Relaxed structures from a DFT study of AlBr2I adsorbed on Al-terminated Al3Ti(110)

They can include metastable forms and reference structures, such as a clean host or a free molecule. Learned potentials proposed many of the starting structures, and made any amorphous part.

A slab (Al67Br2ITi18), relaxed in rev-vdW-DF2 with the first 48 atoms held:
88
Lattice="10.842 0 0 -2.7105 12.9145 0 0 0 25" pbc="T T F"
Al 1.355 2.152 6
Al 4.066 2.152 6
Al 6.776 2.152 6
Al 9.487 2.152 6
Al -1.355 6.457 6
Al 1.355 6.457 6
Al 4.066 6.457 6
Al 6.776 6.457 6
Al -1.355 10.762 6
Al 1.355 10.762 6
Al 4.066 10.762 6
Al 6.776 10.762 6
Al 0 0 7.355
Ti 2.711 0 7.355
Al 5.421 0 7.355
Ti 8.132 0 7.355
Ti 0 4.305 7.355
Al 2.71 4.305 7.355
Ti 5.421 4.305 7.355
Al 8.132 4.305 7.355
Al 0 8.61 7.355
Ti 2.711 8.61 7.355
Al 5.421 8.61 7.355
Ti 8.131 8.61 7.355
Al 1.355 2.152 8.71
Al 4.066 2.152 8.71
Al 6.776 2.152 8.71
Al 9.487 2.152 8.71
Al -1.355 6.457 8.71
Al 1.355 6.457 8.71
Al 4.066 6.457 8.71
Al 6.776 6.457 8.71
Al -1.355 10.762 8.71
Al 1.355 10.762 8.71
Al 4.066 10.762 8.71
Al 6.776 10.762 8.71
Ti 0 0 10.066
Al 2.711 0 10.066
Ti 5.421 0 10.066
Al 8.132 0 10.066
Al 0 4.305 10.066
Ti 2.71 4.305 10.066
Al 5.421 4.305 10.066
Ti 8.132 4.305 10.066
Ti 0 8.61 10.066
Al 2.711 8.61 10.066
Ti 5.421 8.61 10.066
Al 8.131 8.61 10.066
Al 1.352 2.148 11.408
Al 9.487 2.15 11.38
Al 4.067 2.152 11.399
Al 6.78 2.154 11.411
Al 1.356 6.447 11.409
Al 4.066 6.455 11.375
Al 6.774 6.46 11.382
Al 9.486 6.452 11.405
Al -1.353 10.762 11.413
Al 1.357 10.759 11.41
Al 4.067 10.765 11.41
Al 6.779 10.768 11.41
Ti 2.723 0.002 12.775
Ti 8.133 0.008 12.78
Ti -0.002 4.302 12.803
Ti 5.418 4.311 12.767
Ti 2.72 8.604 12.771
Ti 8.128 8.608 12.784
Al 8.116 4.339 12.915
Al 0.006 0.026 12.965
Al 2.714 4.316 12.951
Al 0 8.588 13.021
Al 5.425 8.645 12.956
Al 2.718 12.912 12.97
Al 4.086 2.155 14.048
Al 9.45 2.162 14.013
Al 4.096 6.472 14.01
Al 6.751 6.469 14.023
Al 1.387 2.114 14.126
Al 6.771 2.167 14.065
Al 1.399 6.494 14.128
Al 9.435 6.46 14.121
Al -1.35 10.774 14.069
Al 1.359 10.762 14.064
Al 4.066 10.764 14.067
Al 6.788 10.77 14.068
Al 0.049 4.365 15.466
Br 1.756 5.879 16.607
Br 9.064 5.5 16.659
I 0.608 2.124 16.924

A slab (Al67Br2ITi18), relaxed in rev-vdW-DF2 with the first 48 atoms held:
88
Lattice="10.842 0 0 -2.7105 12.9145 0 0 0 25" pbc="T T F"
Al 1.355 2.152 6
Al 4.066 2.152 6
Al 6.776 2.152 6
Al 9.487 2.152 6
Al -1.355 6.457 6
Al 1.355 6.457 6
Al 4.066 6.457 6
Al 6.776 6.457 6
Al -1.355 10.762 6
Al 1.355 10.762 6
Al 4.066 10.762 6
Al 6.776 10.762 6
Al 0 0 7.355
Ti 2.711 0 7.355
Al 5.421 0 7.355
Ti 8.132 0 7.355
Ti 0 4.305 7.355
Al 2.71 4.305 7.355
Ti 5.421 4.305 7.355
Al 8.132 4.305 7.355
Al 0 8.61 7.355
Ti 2.711 8.61 7.355
Al 5.421 8.61 7.355
Ti 8.131 8.61 7.355
Al 1.355 2.152 8.71
Al 4.066 2.152 8.71
Al 6.776 2.152 8.71
Al 9.487 2.152 8.71
Al -1.355 6.457 8.71
Al 1.355 6.457 8.71
Al 4.066 6.457 8.71
Al 6.776 6.457 8.71
Al -1.355 10.762 8.71
Al 1.355 10.762 8.71
Al 4.066 10.762 8.71
Al 6.776 10.762 8.71
Ti 0 0 10.066
Al 2.711 0 10.066
Ti 5.421 0 10.066
Al 8.132 0 10.066
Al 0 4.305 10.066
Ti 2.71 4.305 10.066
Al 5.421 4.305 10.066
Ti 8.132 4.305 10.066
Ti 0 8.61 10.066
Al 2.711 8.61 10.066
Ti 5.421 8.61 10.066
Al 8.131 8.61 10.066
Al 6.78 2.15 11.411
Al 1.36 2.156 11.409
Al 4.069 2.153 11.411
Al 9.491 2.151 11.411
Al -1.356 6.456 11.406
Al 1.353 6.458 11.378
Al 4.06 6.462 11.422
Al 6.774 6.459 11.385
Al -1.356 10.764 11.403
Al 1.353 10.762 11.376
Al 4.06 10.758 11.425
Al 6.774 10.76 11.387
Ti 0.002 4.311 12.782
Ti 5.433 4.309 12.778
Ti 2.688 8.609 12.816
Ti 8.121 8.61 12.767
Ti 0.002 12.912 12.784
Ti 5.434 12.906 12.777
Al -0.032 8.608 12.899
Al 0.011 0.013 12.966
Al 2.72 4.332 12.982
Al 8.14 4.29 12.97
Al 5.41 8.612 12.971
Al 2.72 12.89 12.986
Al 6.806 6.45 14.025
Al 1.307 6.46 14.003
Al 1.31 10.758 14.002
Al 6.807 10.769 14.026
Al 6.781 2.144 14.066
Al 9.491 2.149 14.068
Al 1.365 2.155 14.065
Al 4.076 2.163 14.067
Al 9.478 6.473 14.068
Al -1.362 10.745 14.066
Al 4.098 6.434 14.165
Al 4.1 10.789 14.168
Al 2.635 8.615 15.529
Br 3.964 6.744 16.673
Br 3.966 10.482 16.675
I 0.526 8.613 17.06

A slab (Al67Br2ITi18), relaxed in rev-vdW-DF2 with the first 48 atoms held:
88
Lattice="10.842 0 0 -2.7105 12.9145 0 0 0 25" pbc="T T F"
Al 1.355 2.152 6
Al 4.066 2.152 6
Al 6.776 2.152 6
Al 9.487 2.152 6
Al -1.355 6.457 6
Al 1.355 6.457 6
Al 4.066 6.457 6
Al 6.776 6.457 6
Al -1.355 10.762 6
Al 1.355 10.762 6
Al 4.066 10.762 6
Al 6.776 10.762 6
Al 0 0 7.355
Ti 2.711 0 7.355
Al 5.421 0 7.355
Ti 8.132 0 7.355
Ti 0 4.305 7.355
Al 2.71 4.305 7.355
Ti 5.421 4.305 7.355
Al 8.132 4.305 7.355
Al 0 8.61 7.355
Ti 2.711 8.61 7.355
Al 5.421 8.61 7.355
Ti 8.131 8.61 7.355
Al 1.355 2.152 8.71
Al 4.066 2.152 8.71
Al 6.776 2.152 8.71
Al 9.487 2.152 8.71
Al -1.355 6.457 8.71
Al 1.355 6.457 8.71
Al 4.066 6.457 8.71
Al 6.776 6.457 8.71
Al -1.355 10.762 8.71
Al 1.355 10.762 8.71
Al 4.066 10.762 8.71
Al 6.776 10.762 8.71
Ti 0 0 10.066
Al 2.711 0 10.066
Ti 5.421 0 10.066
Al 8.132 0 10.066
Al 0 4.305 10.066
Ti 2.71 4.305 10.066
Al 5.421 4.305 10.066
Ti 8.132 4.305 10.066
Ti 0 8.61 10.066
Al 2.711 8.61 10.066
Ti 5.421 8.61 10.066
Al 8.131 8.61 10.066
Al 1.351 2.152 11.417
Al 4.066 2.152 11.394
Al 6.778 2.153 11.409
Al 9.486 2.151 11.377
Al 1.354 6.448 11.416
Al 4.064 6.454 11.377
Al 6.774 6.459 11.388
Al 9.485 6.453 11.393
Al -1.353 10.763 11.413
Al 1.358 10.76 11.411
Al 4.068 10.764 11.41
Al 6.78 10.767 11.41
Ti 2.722 0.005 12.78
Ti 8.133 0.008 12.781
Ti -0.01 4.304 12.807
Ti 5.413 4.309 12.765
Ti 2.722 8.603 12.771
Ti 8.13 8.606 12.784
Al 8.108 4.331 12.902
Al 0.006 0.029 12.975
Al 2.706 4.309 12.96
Al 0.003 8.591 13.009
Al 5.428 8.637 12.963
Al 2.718 12.909 12.97
Al 4.088 2.15 14.039
Al 9.441 2.168 13.996
Al 4.099 6.468 14.011
Al 6.76 6.452 14.043
Al 6.768 2.17 14.065
Al 1.395 6.497 14.144
Al 9.438 6.454 14.078
Al -1.348 10.773 14.069
Al 1.36 10.759 14.066
Al 4.066 10.763 14.067
Al 6.788 10.766 14.066
Al 1.386 2.117 14.151
Al 0.028 4.346 15.486
Br 1.637 6 16.624
Br 0.938 2.347 16.71
I 8.805 5.206 16.922

A slab (Al67Br2ITi18), relaxed in rev-vdW-DF2 with the first 48 atoms held:
88
Lattice="10.842 0 0 -2.7105 12.9145 0 0 0 25" pbc="T T F"
Al 1.355 2.152 6
Al 4.066 2.152 6
Al 6.776 2.152 6
Al 9.487 2.152 6
Al -1.355 6.457 6
Al 1.355 6.457 6
Al 4.066 6.457 6
Al 6.776 6.457 6
Al -1.355 10.762 6
Al 1.355 10.762 6
Al 4.066 10.762 6
Al 6.776 10.762 6
Al 0 0 7.355
Ti 2.711 0 7.355
Al 5.421 0 7.355
Ti 8.132 0 7.355
Ti 0 4.305 7.355
Al 2.71 4.305 7.355
Ti 5.421 4.305 7.355
Al 8.132 4.305 7.355
Al 0 8.61 7.355
Ti 2.711 8.61 7.355
Al 5.421 8.61 7.355
Ti 8.131 8.61 7.355
Al 1.355 2.152 8.71
Al 4.066 2.152 8.71
Al 6.776 2.152 8.71
Al 9.487 2.152 8.71
Al -1.355 6.457 8.71
Al 1.355 6.457 8.71
Al 4.066 6.457 8.71
Al 6.776 6.457 8.71
Al -1.355 10.762 8.71
Al 1.355 10.762 8.71
Al 4.066 10.762 8.71
Al 6.776 10.762 8.71
Ti 0 0 10.066
Al 2.711 0 10.066
Ti 5.421 0 10.066
Al 8.132 0 10.066
Al 0 4.305 10.066
Ti 2.71 4.305 10.066
Al 5.421 4.305 10.066
Ti 8.132 4.305 10.066
Ti 0 8.61 10.066
Al 2.711 8.61 10.066
Ti 5.421 8.61 10.066
Al 8.131 8.61 10.066
Al 1.353 2.151 11.384
Al 4.065 2.158 11.407
Al 6.777 2.162 11.408
Al 9.487 2.154 11.374
Al -1.355 6.458 11.402
Al 1.357 6.457 11.408
Al 4.066 6.459 11.378
Al 6.773 6.461 11.41
Al -1.352 10.759 11.411
Al 1.357 10.765 11.411
Al 4.066 10.762 11.411
Al 6.777 10.756 11.409
Ti 2.706 0.008 12.782
Ti 8.139 -0.001 12.773
Ti -0.004 4.299 12.767
Ti 5.418 4.306 12.803
Ti 2.71 8.605 12.78
Ti 8.143 8.604 12.775
Al 2.694 4.268 12.913
Al 5.421 0.024 13.017
Al 8.134 4.295 12.954
Al 0.006 8.613 12.968
Al 5.426 8.582 12.965
Al 8.132 12.877 12.959
Al 1.326 2.139 14.026
Al 9.515 2.137 14.008
Al 4.03 6.446 14.012
Al 4.012 2.148 14.124
Al 6.82 2.118 14.128
Al 1.347 6.443 14.062
Al -1.338 6.453 14.051
Al 6.809 6.495 14.13
Al 6.774 10.748 14.067
Al -1.35 10.757 14.068
Al 1.359 10.762 14.065
Al 4.072 10.759 14.066
Al 5.467 4.245 15.467
Br 7.173 2.738 16.608
Br 3.637 3.113 16.663
I 6.002 6.494 16.919

A slab (Al67Br2ITi18), relaxed in rev-vdW-DF2 with the first 48 atoms held:
88
Lattice="10.842 0 0 -2.7105 12.9145 0 0 0 25" pbc="T T F"
Al 1.355 2.152 6
Al 4.066 2.152 6
Al 6.776 2.152 6
Al 9.487 2.152 6
Al -1.355 6.457 6
Al 1.355 6.457 6
Al 4.066 6.457 6
Al 6.776 6.457 6
Al -1.355 10.762 6
Al 1.355 10.762 6
Al 4.066 10.762 6
Al 6.776 10.762 6
Al 0 0 7.355
Ti 2.711 0 7.355
Al 5.421 0 7.355
Ti 8.132 0 7.355
Ti 0 4.305 7.355
Al 2.71 4.305 7.355
Ti 5.421 4.305 7.355
Al 8.132 4.305 7.355
Al 0 8.61 7.355
Ti 2.711 8.61 7.355
Al 5.421 8.61 7.355
Ti 8.131 8.61 7.355
Al 1.355 2.152 8.71
Al 4.066 2.152 8.71
Al 6.776 2.152 8.71
Al 9.487 2.152 8.71
Al -1.355 6.457 8.71
Al 1.355 6.457 8.71
Al 4.066 6.457 8.71
Al 6.776 6.457 8.71
Al -1.355 10.762 8.71
Al 1.355 10.762 8.71
Al 4.066 10.762 8.71
Al 6.776 10.762 8.71
Ti 0 0 10.066
Al 2.711 0 10.066
Ti 5.421 0 10.066
Al 8.132 0 10.066
Al 0 4.305 10.066
Ti 2.71 4.305 10.066
Al 5.421 4.305 10.066
Ti 8.132 4.305 10.066
Ti 0 8.61 10.066
Al 2.711 8.61 10.066
Ti 5.421 8.61 10.066
Al 8.131 8.61 10.066
Al 6.774 2.15 11.41
Al 1.354 2.157 11.411
Al 4.064 2.153 11.411
Al 9.482 2.155 11.412
Al -1.354 6.457 11.396
Al 1.359 6.457 11.419
Al 4.066 6.457 11.374
Al 6.775 6.457 11.406
Al -1.354 10.759 11.376
Al 1.357 10.752 11.414
Al 4.067 10.758 11.395
Al 6.778 10.763 11.391
Ti -0.012 4.313 12.78
Ti 5.42 4.309 12.782
Ti 2.721 8.61 12.807
Ti 8.139 8.613 12.765
Ti -0.01 12.913 12.773
Ti 5.422 12.905 12.782
Al 5.445 8.638 12.901
Al -0.006 0.03 12.966
Al 2.704 4.334 12.978
Al 8.123 4.299 12.967
Al 0.005 8.61 12.962
Al 2.706 12.893 13.005
Al 4.109 6.475 13.993
Al 9.464 6.455 14.041
Al -1.388 10.773 14.01
Al 6.794 10.759 14.046
Al 4.056 2.149 14.066
Al 1.354 2.164 14.067
Al 6.771 2.151 14.066
Al 9.481 2.157 14.069
Al 6.784 6.475 14.062
Al 1.315 10.798 14.142
Al 4.116 10.76 14.077
Al 1.323 6.421 14.155
Al 2.686 8.652 15.489
Br 1.081 10.313 16.624
Br 1.771 6.654 16.712
I 4.753 9.489 16.929
